Relaxed structures from a DFT study of these cases:
- a 2-atom Ni cluster on bare NiAl(110)
- a single Ni adatom on bare NiAl(110)
- a 3-atom Ni cluster on bare NiAl(110)
- a 4-atom Ni cluster on bare NiAl(110)
- a 5-atom Ni cluster on bare NiAl(110)
- a 6-atom Ni cluster on bare NiAl(110)

They can include metastable forms and reference structures, such as a clean host or a free molecule. Learned potentials proposed many of the starting structures, and made any amorphous part.

A slab (Al32Ni33, net moment 1.2 μB), relaxed in r2SCAN+rVV10 with the first 32 atoms held:
65
Lattice="11.4299 0 0 -5.7149 8.0822 0 0 0 24.6" pbc="T T F"
Al 1.429 0 2
Al 4.286 0 2
Al 7.144 0 2
Al 10.001 0 2
Ni 0 2.021 2
Ni 2.858 2.021 2
Ni 5.715 2.021 2
Ni 8.572 2.021 2
Al -1.429 4.041 2
Al 1.429 4.041 2
Al 4.286 4.041 2
Al 7.144 4.041 2
Ni -2.858 6.062 2
Ni 0 6.062 2
Ni 2.858 6.062 2
Ni 5.715 6.062 2
Ni 0 0 4.021
Ni 2.858 0 4.021
Ni 5.715 0 4.021
Ni 8.572 0 4.021
Al -1.429 2.021 4.021
Al 1.429 2.021 4.021
Al 4.286 2.021 4.021
Al 7.144 2.021 4.021
Ni -2.858 4.041 4.021
Ni 0 4.041 4.021
Ni 2.858 4.041 4.021
Ni 5.715 4.041 4.021
Al -4.286 6.062 4.021
Al -1.429 6.062 4.021
Al 1.429 6.062 4.021
Al 4.286 6.062 4.021
Al 1.429 0.02 6.03
Al 4.286 0 6.037
Al 10.001 0 6.037
Ni -0.003 2.039 6.034
Ni 2.86 2.039 6.035
Ni 5.727 2.006 6.005
Ni 8.56 2.006 6.005
Al -1.466 4.041 5.997
Al 4.324 4.042 5.997
Al 7.144 4.041 6.017
Ni -0.003 6.044 6.034
Ni 2.86 6.044 6.035
Ni -2.87 6.077 6.005
Ni 5.727 6.077 6.005
Al 1.429 8.063 6.03
Al 1.429 4.041 6.124
Ni 0.008 0.023 7.938
Ni 2.849 0.023 7.938
Ni 5.76 4.041 7.932
Ni 8.528 4.041 7.932
Ni 0.008 8.06 7.938
Ni 2.849 8.06 7.938
Ni -0.25 4.041 7.98
Ni 3.108 4.042 7.98
Al 4.331 1.99 8.145
Al 7.144 2.001 8.134
Al 9.956 1.99 8.145
Al 1.429 2.052 8.141
Al 1.429 6.031 8.141
Al -4.286 6.082 8.134
Al -1.474 6.093 8.145
Al 4.331 6.093 8.145
Ni 1.429 4.042 9.515

A slab (Al32Ni33), relaxed in RPBE with the first 32 atoms held:
65
Lattice="11.4299 0 0 -5.7149 8.0822 0 0 0 24.6" pbc="T T F"
Al 1.429 0 2
Al 4.286 0 2
Al 7.144 0 2
Al 10.001 0 2
Ni 0 2.021 2
Ni 2.858 2.021 2
Ni 5.715 2.021 2
Ni 8.572 2.021 2
Al -1.429 4.041 2
Al 1.429 4.041 2
Al 4.286 4.041 2
Al 7.144 4.041 2
Ni -2.858 6.062 2
Ni 0 6.062 2
Ni 2.858 6.062 2
Ni 5.715 6.062 2
Ni 0 0 4.021
Ni 2.858 0 4.021
Ni 5.715 0 4.021
Ni 8.572 0 4.021
Al -1.429 2.021 4.021
Al 1.429 2.021 4.021
Al 4.286 2.021 4.021
Al 7.144 2.021 4.021
Ni -2.858 4.041 4.021
Ni 0 4.041 4.021
Ni 2.858 4.041 4.021
Ni 5.715 4.041 4.021
Al -4.286 6.062 4.021
Al -1.429 6.062 4.021
Al 1.429 6.062 4.021
Al 4.286 6.062 4.021
Al 1.429 0.02 6.109
Al 4.286 0 6.12
Al 10.001 0 6.119
Ni -0.002 2.037 6.106
Ni 2.859 2.037 6.106
Ni 5.727 2.006 6.069
Ni 8.56 2.006 6.069
Al -1.461 4.041 6.084
Al 4.318 4.041 6.084
Al 7.144 4.041 6.102
Ni -0.001 6.045 6.106
Ni 2.859 6.045 6.106
Ni -2.87 6.077 6.069
Ni 5.727 6.077 6.069
Al 1.429 8.063 6.109
Al 1.429 4.041 6.181
Ni 0.013 0.031 8.094
Ni 2.844 0.031 8.094
Ni -0.207 4.041 8.117
Ni 3.065 4.041 8.117
Ni 5.76 4.041 8.091
Ni 8.528 4.041 8.091
Ni 0.014 8.052 8.094
Ni 2.844 8.052 8.094
Al 4.334 1.991 8.297
Al 7.144 1.998 8.292
Al 9.953 1.991 8.297
Al 1.429 2.073 8.307
Al 1.429 6.01 8.306
Al -4.286 6.085 8.292
Al -1.477 6.091 8.297
Al 4.334 6.091 8.297
Ni 1.428 4.042 9.797

A slab (Al32Ni34, net moment 1.4 μB), relaxed in r2SCAN+rVV10 with the first 32 atoms held:
66
Lattice="11.4299 0 0 -5.7149 8.0822 0 0 0 24.6" pbc="T T F"
Al 1.429 0 2
Al 4.286 0 2
Al 7.144 0 2
Al 10.001 0 2
Ni 0 2.021 2
Ni 2.858 2.021 2
Ni 5.715 2.021 2
Ni 8.572 2.021 2
Al -1.429 4.041 2
Al 1.429 4.041 2
Al 4.286 4.041 2
Al 7.144 4.041 2
Ni -2.858 6.062 2
Ni 0 6.062 2
Ni 2.858 6.062 2
Ni 5.715 6.062 2
Ni 0 0 4.021
Ni 2.858 0 4.021
Ni 5.715 0 4.021
Ni 8.572 0 4.021
Al -1.429 2.021 4.021
Al 1.429 2.021 4.021
Al 4.286 2.021 4.021
Al 7.144 2.021 4.021
Ni -2.858 4.041 4.021
Ni 0 4.041 4.021
Ni 2.858 4.041 4.021
Ni 5.715 4.041 4.021
Al -4.286 6.062 4.021
Al -1.429 6.062 4.021
Al 1.429 6.062 4.021
Al 4.286 6.062 4.021
Al 4.297 0.027 6.026
Al 7.131 0.01 6.024
Ni -0.009 1.99 6.018
Ni 2.855 2.034 6.043
Ni 8.586 2.006 6.013
Al -1.421 4.032 6.016
Al 1.387 4.031 5.996
Al 7.173 4.044 6.03
Ni 2.827 6.046 6.019
Ni 5.717 6.046 6.027
Ni -2.823 6.075 5.992
Ni -0.01 6.072 6
Ni 5.716 2.055 6.053
Al 4.288 4.043 6.107
Al -4.289 8.08 6.064
Al 4.291 8.061 6.058
Ni 2.922 0.038 7.945
Ni 5.708 0.032 7.942
Ni 8.515 0.006 7.931
Ni -2.773 4.017 7.936
Ni -0.033 4.018 7.936
Ni 2.635 4.03 7.957
Ni 5.916 4.067 8.042
Ni 5.715 8.009 8.033
Al 7.175 2.017 8.147
Al 10.012 1.974 8.148
Al -4.133 6.085 8.057
Al -1.393 6.071 8.14
Al 1.363 6.084 8.148
Al 4.153 6.053 8.068
Al 1.391 1.971 8.16
Al 4.303 2.074 8.169
Ni 4.213 4.117 9.608
Ni 5.712 5.906 9.707

A slab (Al32Ni34, net moment 1.9 μB), relaxed in r2SCAN+rVV10 with the first 32 atoms held:
66
Lattice="11.4299 0 0 -5.7149 8.0822 0 0 0 24.6" pbc="T T F"
Al 1.429 0 2
Al 4.286 0 2
Al 7.144 0 2
Al 10.001 0 2
Ni 0 2.021 2
Ni 2.858 2.021 2
Ni 5.715 2.021 2
Ni 8.572 2.021 2
Al -1.429 4.041 2
Al 1.429 4.041 2
Al 4.286 4.041 2
Al 7.144 4.041 2
Ni -2.858 6.062 2
Ni 0 6.062 2
Ni 2.858 6.062 2
Ni 5.715 6.062 2
Ni 0 0 4.021
Ni 2.858 0 4.021
Ni 5.715 0 4.021
Ni 8.572 0 4.021
Al -1.429 2.021 4.021
Al 1.429 2.021 4.021
Al 4.286 2.021 4.021
Al 7.144 2.021 4.021
Ni -2.858 4.041 4.021
Ni 0 4.041 4.021
Ni 2.858 4.041 4.021
Ni 5.715 4.041 4.021
Al -4.286 6.062 4.021
Al -1.429 6.062 4.021
Al 1.429 6.062 4.021
Al 4.286 6.062 4.021
Al 4.296 0.028 6.024
Al 7.129 0.011 6.022
Ni -0.009 1.99 6.015
Ni 2.854 2.035 6.038
Ni 8.586 2.006 6.008
Ni 5.716 2.058 6.05
Al -1.42 4.029 6.013
Al 1.385 4.029 5.993
Al 7.173 4.043 6.029
Ni 2.824 6.047 6.017
Ni 5.717 6.044 6.022
Ni -2.818 6.073 5.989
Ni -0.011 6.072 5.999
Al 4.288 4.045 6.108
Al -4.287 8.078 6.061
Al 4.292 8.062 6.056
Ni 2.922 0.037 7.942
Ni 5.706 0.033 7.941
Ni 8.512 0.009 7.927
Ni -2.771 4.014 7.932
Ni -0.035 4.017 7.934
Ni 2.63 4.033 7.954
Al -4.128 6.083 8.049
Ni 5.722 8.002 8.032
Al 7.174 2.016 8.139
Al 10.016 1.971 8.138
Ni 5.922 4.067 8.051
Al -1.393 6.071 8.137
Al 1.36 6.085 8.144
Al 4.155 6.063 8.062
Al 1.392 1.971 8.152
Al 4.299 2.073 8.158
Ni 4.209 4.133 9.609
Ni 5.718 5.913 9.707

A slab (Al32Ni34, net moment 1.5 μB), relaxed in r2SCAN+rVV10 with the first 32 atoms held:
66
Lattice="11.4299 0 0 -5.7149 8.0822 0 0 0 24.6" pbc="T T F"
Al 1.429 0 2
Al 4.286 0 2
Al 7.144 0 2
Al 10.001 0 2
Ni 0 2.021 2
Ni 2.858 2.021 2
Ni 5.715 2.021 2
Ni 8.572 2.021 2
Al -1.429 4.041 2
Al 1.429 4.041 2
Al 4.286 4.041 2
Al 7.144 4.041 2
Ni -2.858 6.062 2
Ni 0 6.062 2
Ni 2.858 6.062 2
Ni 5.715 6.062 2
Ni 0 0 4.021
Ni 2.858 0 4.021
Ni 5.715 0 4.021
Ni 8.572 0 4.021
Al -1.429 2.021 4.021
Al 1.429 2.021 4.021
Al 4.286 2.021 4.021
Al 7.144 2.021 4.021
Ni -2.858 4.041 4.021
Ni 0 4.041 4.021
Ni 2.858 4.041 4.021
Ni 5.715 4.041 4.021
Al -4.286 6.062 4.021
Al -1.429 6.062 4.021
Al 1.429 6.062 4.021
Al 4.286 6.062 4.021
Al 1.446 0 6.034
Al 4.269 0.001 6.034
Al 7.086 0 6.001
Al 10.059 0 6
Ni 0.014 2.028 6.03
Ni 2.858 2.035 6.015
Ni 5.702 2.027 6.031
Ni 8.572 2.001 6.044
Al -1.433 4.029 6.04
Al 7.147 4.029 6.04
Al 1.433 4.055 6.04
Al 4.283 4.054 6.04
Ni -2.858 6.048 6.016
Ni -0.013 6.055 6.031
Ni 2.857 6.083 6.045
Ni 5.728 6.056 6.031
Ni 8.573 0.005 7.762
Ni -0.001 4.041 7.945
Ni 5.715 4.041 7.946
Ni 0.072 0.002 7.979
Ni 2.857 0 7.956
Ni 5.642 -0.001 7.979
Ni 8.572 4.02 7.954
Ni 2.858 4.062 7.953
Al 1.443 2.034 8.147
Al 4.273 2.034 8.148
Al -4.273 6.049 8.148
Al -1.443 6.048 8.147
Al -1.411 2.017 8.18
Al 7.124 2.017 8.179
Al 1.411 6.065 8.18
Al 4.305 6.065 8.18
Ni 1.657 8.074 9.7
Ni 4.058 8.075 9.701

A slab (Al32Ni34, net moment 0.6 μB), relaxed in RPBE with the first 32 atoms held:
66
Lattice="11.4299 0 0 -5.7149 8.0822 0 0 0 24.6" pbc="T T F"
Al 1.429 0 2
Al 4.286 0 2
Al 7.144 0 2
Al 10.001 0 2
Ni 0 2.021 2
Ni 2.858 2.021 2
Ni 5.715 2.021 2
Ni 8.572 2.021 2
Al -1.429 4.041 2
Al 1.429 4.041 2
Al 4.286 4.041 2
Al 7.144 4.041 2
Ni -2.858 6.062 2
Ni 0 6.062 2
Ni 2.858 6.062 2
Ni 5.715 6.062 2
Ni 0 0 4.021
Ni 2.858 0 4.021
Ni 5.715 0 4.021
Ni 8.572 0 4.021
Al -1.429 2.021 4.021
Al 1.429 2.021 4.021
Al 4.286 2.021 4.021
Al 7.144 2.021 4.021
Ni -2.858 4.041 4.021
Ni 0 4.041 4.021
Ni 2.858 4.041 4.021
Ni 5.715 4.041 4.021
Al -4.286 6.062 4.021
Al -1.429 6.062 4.021
Al 1.429 6.062 4.021
Al 4.286 6.062 4.021
Al 1.427 -0.001 6.142
Al 4.295 0.026 6.101
Al 7.132 0.008 6.103
Ni -0.01 1.993 6.078
Ni 2.858 2.036 6.112
Ni 8.585 2.005 6.071
Ni 5.714 2.051 6.123
Al -1.423 4.032 6.091
Al 1.388 4.032 6.069
Al 7.167 4.043 6.115
Ni 2.84 6.048 6.096
Ni 5.715 6.048 6.089
Ni -2.829 6.074 6.056
Ni -0.011 6.073 6.061
Al 4.293 8.061 6.137
Al 4.293 4.044 6.189
Ni 2.927 0.05 8.094
Ni 5.704 0.042 8.092
Ni -2.77 4.018 8.084
Ni -0.041 4.018 8.084
Ni 2.625 4.029 8.089
Ni 2.806 8.078 8.081
Ni 5.928 4.073 8.224
Al 4.168 6.028 8.24
Al -4.13 6.092 8.199
Ni 5.714 8.014 8.19
Al 1.384 1.973 8.305
Al 7.18 2.016 8.293
Al 10.012 1.971 8.293
Al 4.303 2.092 8.331
Al -1.391 6.077 8.29
Al 1.355 6.084 8.297
Ni 4.199 4.078 9.833
Ni 5.746 5.961 9.918

A slab (Al32Ni35, net moment 2.6 μB), relaxed in r2SCAN+rVV10 with the first 32 atoms held:
67
Lattice="11.4299 0 0 -5.7149 8.0822 0 0 0 24.6" pbc="T T F"
Al 1.429 0 2
Al 4.286 0 2
Al 7.144 0 2
Al 10.001 0 2
Ni 0 2.021 2
Ni 2.858 2.021 2
Ni 5.715 2.021 2
Ni 8.572 2.021 2
Al -1.429 4.041 2
Al 1.429 4.041 2
Al 4.286 4.041 2
Al 7.144 4.041 2
Ni -2.858 6.062 2
Ni 0 6.062 2
Ni 2.858 6.062 2
Ni 5.715 6.062 2
Ni 0 0 4.021
Ni 2.858 0 4.021
Ni 5.715 0 4.021
Ni 8.572 0 4.021
Al -1.429 2.021 4.021
Al 1.429 2.021 4.021
Al 4.286 2.021 4.021
Al 7.144 2.021 4.021
Ni -2.858 4.041 4.021
Ni 0 4.041 4.021
Ni 2.858 4.041 4.021
Ni 5.715 4.041 4.021
Al -4.286 6.062 4.021
Al -1.429 6.062 4.021
Al 1.429 6.062 4.021
Al 4.286 6.062 4.021
Al 1.427 0.005 6.047
Al 10.006 0.004 6.05
Ni 0.002 2.044 6.041
Ni 2.878 2.019 6.024
Ni 5.714 2.025 6.022
Ni 8.55 2.017 6.026
Al -1.466 4.045 6.015
Al 1.463 4.047 6.019
Al 4.294 4.049 6.048
Al 7.139 4.049 6.049
Ni -2.867 6.068 6.03
Ni -0.002 6.053 6.032
Ni 2.867 6.068 6.027
Ni 5.717 6.079 6.035
Al -1.42 8.078 6.033
Al 1.418 8.076 6.034
Ni -0.007 4.134 7.849
Ni -2.816 8.069 7.943
Ni 2.813 8.066 7.944
Ni 2.881 4.062 8.005
Ni 5.715 4.05 7.962
Ni 8.556 4.058 8.006
Ni 0.001 8.079 7.957
Ni 5.718 8.068 8.005
Al 1.492 1.986 8.077
Al 9.941 1.981 8.073
Al 4.302 2.023 8.156
Al 7.127 2.025 8.155
Al -4.283 6.069 8.16
Al -1.443 6.075 8.17
Al 1.436 6.07 8.168
Al 4.291 6.071 8.153
Ni -1.187 3.629 9.794
Ni 1.186 3.644 9.789
Ni 0.003 1.596 9.871

A slab (Al32Ni35, net moment 2.6 μB), relaxed in r2SCAN+rVV10 with the first 32 atoms held:
67
Lattice="11.4299 0 0 -5.7149 8.0822 0 0 0 24.6" pbc="T T F"
Al 1.429 0 2
Al 4.286 0 2
Al 7.144 0 2
Al 10.001 0 2
Ni 0 2.021 2
Ni 2.858 2.021 2
Ni 5.715 2.021 2
Ni 8.572 2.021 2
Al -1.429 4.041 2
Al 1.429 4.041 2
Al 4.286 4.041 2
Al 7.144 4.041 2
Ni -2.858 6.062 2
Ni 0 6.062 2
Ni 2.858 6.062 2
Ni 5.715 6.062 2
Ni 0 0 4.021
Ni 2.858 0 4.021
Ni 5.715 0 4.021
Ni 8.572 0 4.021
Al -1.429 2.021 4.021
Al 1.429 2.021 4.021
Al 4.286 2.021 4.021
Al 7.144 2.021 4.021
Ni -2.858 4.041 4.021
Ni 0 4.041 4.021
Ni 2.858 4.041 4.021
Ni 5.715 4.041 4.021
Al -4.286 6.062 4.021
Al -1.429 6.062 4.021
Al 1.429 6.062 4.021
Al 4.286 6.062 4.021
Al 1.419 0.001 6.032
Al 4.255 0 6.017
Al 7.175 0 6.016
Al 10.011 0 6.033
Ni -0.001 2.025 6.013
Ni 2.85 2.026 6.027
Ni 5.716 2.002 6.021
Ni 8.58 2.027 6.028
Al 4.297 4.032 6.046
Al 7.132 4.032 6.048
Al -1.417 4.051 6.048
Al 1.418 4.05 6.047
Ni -2.865 6.056 6.027
Ni 0 6.081 6.021
Ni 2.865 6.056 6.027
Ni 5.715 6.058 6.013
Ni 0.002 8.081 7.841
Ni 0 0.001 7.947
Ni 8.618 0.002 7.937
Ni -2.858 4.041 7.939
Ni 2.859 4.041 7.937
Ni -2.906 8.081 7.936
Ni 5.714 4.031 7.98
Ni 0.001 4.053 7.981
Al -1.412 2.027 8.146
Al 1.413 2.028 8.146
Al 4.302 6.056 8.145
Al 7.127 6.056 8.146
Al 4.251 2.032 8.159
Al 7.174 2.032 8.165
Al 1.466 6.049 8.157
Al -1.462 6.051 8.163
Ni 5.702 1.152 9.859
Ni 0.005 6.917 9.858
Ni -0.077 8.075 11.816

A slab (Al32Ni35, net moment 2.7 μB), relaxed in r2SCAN+rVV10 with the first 32 atoms held:
67
Lattice="11.4299 0 0 -5.7149 8.0822 0 0 0 24.6" pbc="T T F"
Al 1.429 0 2
Al 4.286 0 2
Al 7.144 0 2
Al 10.001 0 2
Ni 0 2.021 2
Ni 2.858 2.021 2
Ni 5.715 2.021 2
Ni 8.572 2.021 2
Al -1.429 4.041 2
Al 1.429 4.041 2
Al 4.286 4.041 2
Al 7.144 4.041 2
Ni -2.858 6.062 2
Ni 0 6.062 2
Ni 2.858 6.062 2
Ni 5.715 6.062 2
Ni 0 0 4.021
Ni 2.858 0 4.021
Ni 5.715 0 4.021
Ni 8.572 0 4.021
Al -1.429 2.021 4.021
Al 1.429 2.021 4.021
Al 4.286 2.021 4.021
Al 7.144 2.021 4.021
Ni -2.858 4.041 4.021
Ni 0 4.041 4.021
Ni 2.858 4.041 4.021
Ni 5.715 4.041 4.021
Al -4.286 6.062 4.021
Al -1.429 6.062 4.021
Al 1.429 6.062 4.021
Al 4.286 6.062 4.021
Ni 0 2.014 6.015
Ni 2.836 2.022 6.017
Ni 5.715 1.998 6.03
Ni 8.593 2.022 6.017
Al -1.419 4.044 6.03
Al 1.419 4.045 6.03
Al 4.288 4.037 6.045
Al 7.142 4.038 6.045
Ni 5.715 6.045 6.028
Ni -2.863 6.056 6.02
Ni 0 6.07 6.027
Ni 2.863 6.056 6.02
Al -4.291 8.073 6.049
Al -1.461 8.077 6.014
Al 1.461 8.077 6.014
Al 4.291 8.073 6.049
Ni 0 7.983 7.85
Ni -2.813 4.055 7.939
Ni 2.813 4.055 7.939
Ni 0 4.038 7.951
Ni 5.715 4.059 7.999
Ni -2.866 8.061 8.001
Ni 2.866 8.06 8
Ni 5.715 8.073 7.955
Al -1.414 2.012 8.145
Al 1.413 2.011 8.145
Al 4.225 2.059 8.058
Al 7.204 2.059 8.059
Al 4.286 6.057 8.142
Al 7.145 6.057 8.143
Al -1.438 6.044 8.159
Al 1.437 6.044 8.159
Ni 4.534 0.418 9.789
Ni 6.899 0.42 9.789
Ni 5.713 2.455 9.856

A slab (Al32Ni35, net moment 2.8 μB), relaxed in r2SCAN+rVV10 with the first 32 atoms held:
67
Lattice="11.4299 0 0 -5.7149 8.0822 0 0 0 24.6" pbc="T T F"
Al 1.429 0 2
Al 4.286 0 2
Al 7.144 0 2
Al 10.001 0 2
Ni 0 2.021 2
Ni 2.858 2.021 2
Ni 5.715 2.021 2
Ni 8.572 2.021 2
Al -1.429 4.041 2
Al 1.429 4.041 2
Al 4.286 4.041 2
Al 7.144 4.041 2
Ni -2.858 6.062 2
Ni 0 6.062 2
Ni 2.858 6.062 2
Ni 5.715 6.062 2
Ni 0 0 4.021
Ni 2.858 0 4.021
Ni 5.715 0 4.021
Ni 8.572 0 4.021
Al -1.429 2.021 4.021
Al 1.429 2.021 4.021
Al 4.286 2.021 4.021
Al 7.144 2.021 4.021
Ni -2.858 4.041 4.021
Ni 0 4.041 4.021
Ni 2.858 4.041 4.021
Ni 5.715 4.041 4.021
Al -4.286 6.062 4.021
Al -1.429 6.062 4.021
Al 1.429 6.062 4.021
Al 4.286 6.062 4.021
Al 1.419 0.003 6.03
Al 10.011 0.003 6.03
Ni 0 2.028 6.026
Ni 2.862 2.015 6.02
Ni 5.715 2.004 6.028
Ni 8.568 2.015 6.02
Al -1.461 4.037 6.014
Al 1.461 4.037 6.014
Al 4.291 4.032 6.049
Al 7.139 4.032 6.049
Ni 0 6.04 6.031
Ni -2.878 6.063 6.017
Ni 2.878 6.063 6.017
Ni 5.715 6.055 6.015
Al -1.427 8.079 6.045
Al 1.427 8.079 6.045
Ni 2.812 0.014 7.939
Ni 8.617 0.014 7.939
Ni 0 3.941 7.851
Ni 5.715 0.018 7.997
Ni 2.864 4.02 8
Ni 5.715 4.032 7.955
Ni 8.566 4.02 8.001
Ni 5.715 8.079 7.951
Al 4.285 2.016 8.142
Al 7.145 2.016 8.143
Al -1.489 6.101 8.059
Al 1.489 6.101 8.059
Al 4.301 6.053 8.145
Al 7.129 6.053 8.145
Al 1.437 2.003 8.16
Al 9.993 2.003 8.16
Ni -1.181 4.466 9.789
Ni 1.183 4.466 9.789
Ni 0 6.502 9.857

A slab (Al32Ni35, net moment 2.5 μB), relaxed in r2SCAN+rVV10 with the first 32 atoms held:
67
Lattice="11.4299 0 0 -5.7149 8.0822 0 0 0 24.6" pbc="T T F"
Al 1.429 0 2
Al 4.286 0 2
Al 7.144 0 2
Al 10.001 0 2
Ni 0 2.021 2
Ni 2.858 2.021 2
Ni 5.715 2.021 2
Ni 8.572 2.021 2
Al -1.429 4.041 2
Al 1.429 4.041 2
Al 4.286 4.041 2
Al 7.144 4.041 2
Ni -2.858 6.062 2
Ni 0 6.062 2
Ni 2.858 6.062 2
Ni 5.715 6.062 2
Ni 0 0 4.021
Ni 2.858 0 4.021
Ni 5.715 0 4.021
Ni 8.572 0 4.021
Al -1.429 2.021 4.021
Al 1.429 2.021 4.021
Al 4.286 2.021 4.021
Al 7.144 2.021 4.021
Ni -2.858 4.041 4.021
Ni 0 4.041 4.021
Ni 2.858 4.041 4.021
Ni 5.715 4.041 4.021
Al -4.286 6.062 4.021
Al -1.429 6.062 4.021
Al 1.429 6.062 4.021
Al 4.286 6.062 4.021
Al 1.419 0.001 6.031
Al 4.255 0 6.017
Al 7.176 0 6.015
Al 10.011 0 6.032
Ni -0.001 2.025 6.011
Ni 2.85 2.027 6.025
Ni 5.716 2.001 6.019
Ni 8.579 2.027 6.025
Al 4.298 4.032 6.045
Al 7.132 4.032 6.046
Al -1.417 4.051 6.046
Al 1.418 4.051 6.046
Ni -2.865 6.056 6.024
Ni 0 6.081 6.018
Ni 2.865 6.056 6.024
Ni 5.715 6.058 6.01
Ni 0.003 8.081 7.839
Ni 0 0.001 7.946
Ni 2.808 0 7.934
Ni 8.62 0.002 7.935
Ni -2.858 4.041 7.936
Ni 2.859 4.041 7.934
Ni 5.714 4.032 7.978
Ni 0 4.052 7.979
Al -1.413 2.027 8.14
Al 1.413 2.028 8.141
Al 4.302 6.056 8.14
Al 7.127 6.056 8.141
Al 4.252 2.032 8.156
Al 7.175 2.033 8.16
Al 1.465 6.049 8.154
Al -1.462 6.051 8.158
Ni 5.705 1.154 9.856
Ni 0.002 6.916 9.855
Ni -0.083 8.075 11.816

A slab (Al32Ni35, net moment 1.4 μB), relaxed in RPBE with the first 32 atoms held:
67
Lattice="11.4299 0 0 -5.7149 8.0822 0 0 0 24.6" pbc="T T F"
Al 1.429 0 2
Al 4.286 0 2
Al 7.144 0 2
Al 10.001 0 2
Ni 0 2.021 2
Ni 2.858 2.021 2
Ni 5.715 2.021 2
Ni 8.572 2.021 2
Al -1.429 4.041 2
Al 1.429 4.041 2
Al 4.286 4.041 2
Al 7.144 4.041 2
Ni -2.858 6.062 2
Ni 0 6.062 2
Ni 2.858 6.062 2
Ni 5.715 6.062 2
Ni 0 0 4.021
Ni 2.858 0 4.021
Ni 5.715 0 4.021
Ni 8.572 0 4.021
Al -1.429 2.021 4.021
Al 1.429 2.021 4.021
Al 4.286 2.021 4.021
Al 7.144 2.021 4.021
Ni -2.858 4.041 4.021
Ni 0 4.041 4.021
Ni 2.858 4.041 4.021
Ni 5.715 4.041 4.021
Al -4.286 6.062 4.021
Al -1.429 6.062 4.021
Al 1.429 6.062 4.021
Al 4.286 6.062 4.021
Al 1.419 0.013 6.11
Al 10.011 0.013 6.11
Ni 0 2.033 6.116
Ni 2.872 2.009 6.094
Ni 5.715 1.998 6.087
Ni 8.558 2.009 6.094
Al -1.475 4.034 6.079
Al 1.475 4.034 6.079
Al 4.303 4.035 6.105
Al 7.127 4.035 6.105
Ni 0 6.035 6.119
Ni -2.873 6.067 6.104
Ni 2.872 6.067 6.104
Ni 5.715 6.069 6.074
Al -1.421 8.067 6.131
Al 1.421 8.067 6.131
Ni 0 3.99 7.93
Ni 0 0.033 8.105
Ni 2.814 0.014 8.089
Ni 8.616 0.014 8.089
Ni 2.94 4.022 8.118
Ni 5.715 4.031 8.095
Ni 8.49 4.022 8.119
Ni 0 8.08 8.165
Al 4.298 2.001 8.297
Al 7.132 2.001 8.297
Al -1.494 6.064 8.279
Al 1.493 6.063 8.281
Al 4.317 6.069 8.295
Al 7.113 6.069 8.295
Al 1.446 2.04 8.372
Al 9.984 2.04 8.373
Ni -1.218 4.255 9.933
Ni 1.22 4.252 9.933
Ni -0.002 6.397 10.089

A slab (Al32Ni35, net moment 2 μB), relaxed in RPBE with the first 32 atoms held:
67
Lattice="11.4299 0 0 -5.7149 8.0822 0 0 0 24.6" pbc="T T F"
Al 1.429 0 2
Al 4.286 0 2
Al 7.144 0 2
Al 10.001 0 2
Ni 0 2.021 2
Ni 2.858 2.021 2
Ni 5.715 2.021 2
Ni 8.572 2.021 2
Al -1.429 4.041 2
Al 1.429 4.041 2
Al 4.286 4.041 2
Al 7.144 4.041 2
Ni -2.858 6.062 2
Ni 0 6.062 2
Ni 2.858 6.062 2
Ni 5.715 6.062 2
Ni 0 0 4.021
Ni 2.858 0 4.021
Ni 5.715 0 4.021
Ni 8.572 0 4.021
Al -1.429 2.021 4.021
Al 1.429 2.021 4.021
Al 4.286 2.021 4.021
Al 7.144 2.021 4.021
Ni -2.858 4.041 4.021
Ni 0 4.041 4.021
Ni 2.858 4.041 4.021
Ni 5.715 4.041 4.021
Al -4.286 6.062 4.021
Al -1.429 6.062 4.021
Al 1.429 6.062 4.021
Al 4.286 6.062 4.021
Al 1.417 0.001 6.107
Al 4.258 0 6.093
Al 7.173 0 6.092
Al 10.013 0 6.108
Ni 0 2.028 6.073
Ni 2.85 2.027 6.09
Ni 5.716 2 6.09
Ni 8.579 2.028 6.09
Al 4.299 4.03 6.127
Al 7.132 4.031 6.127
Al -1.417 4.052 6.127
Al 1.417 4.052 6.127
Ni -2.865 6.055 6.09
Ni 0 6.082 6.089
Ni 2.865 6.055 6.09
Ni 5.715 6.056 6.072
Ni 0.001 8.081 7.996
Ni 0 0.001 8.098
Ni 2.804 0 8.074
Ni 8.624 0.001 8.076
Ni -2.858 4.042 8.086
Ni 2.859 4.04 8.086
Ni 5.715 4.027 8.139
Ni -0.001 4.056 8.14
Al -1.411 2.029 8.288
Al 1.41 2.03 8.288
Al 4.252 2.027 8.315
Al 7.179 2.028 8.316
Al -1.465 6.055 8.316
Al 1.466 6.053 8.312
Al 4.305 6.054 8.288
Al 7.125 6.054 8.288
Ni 5.717 1.191 10.068
Ni 0.006 6.882 10.066
Ni -0.134 8.076 12.04
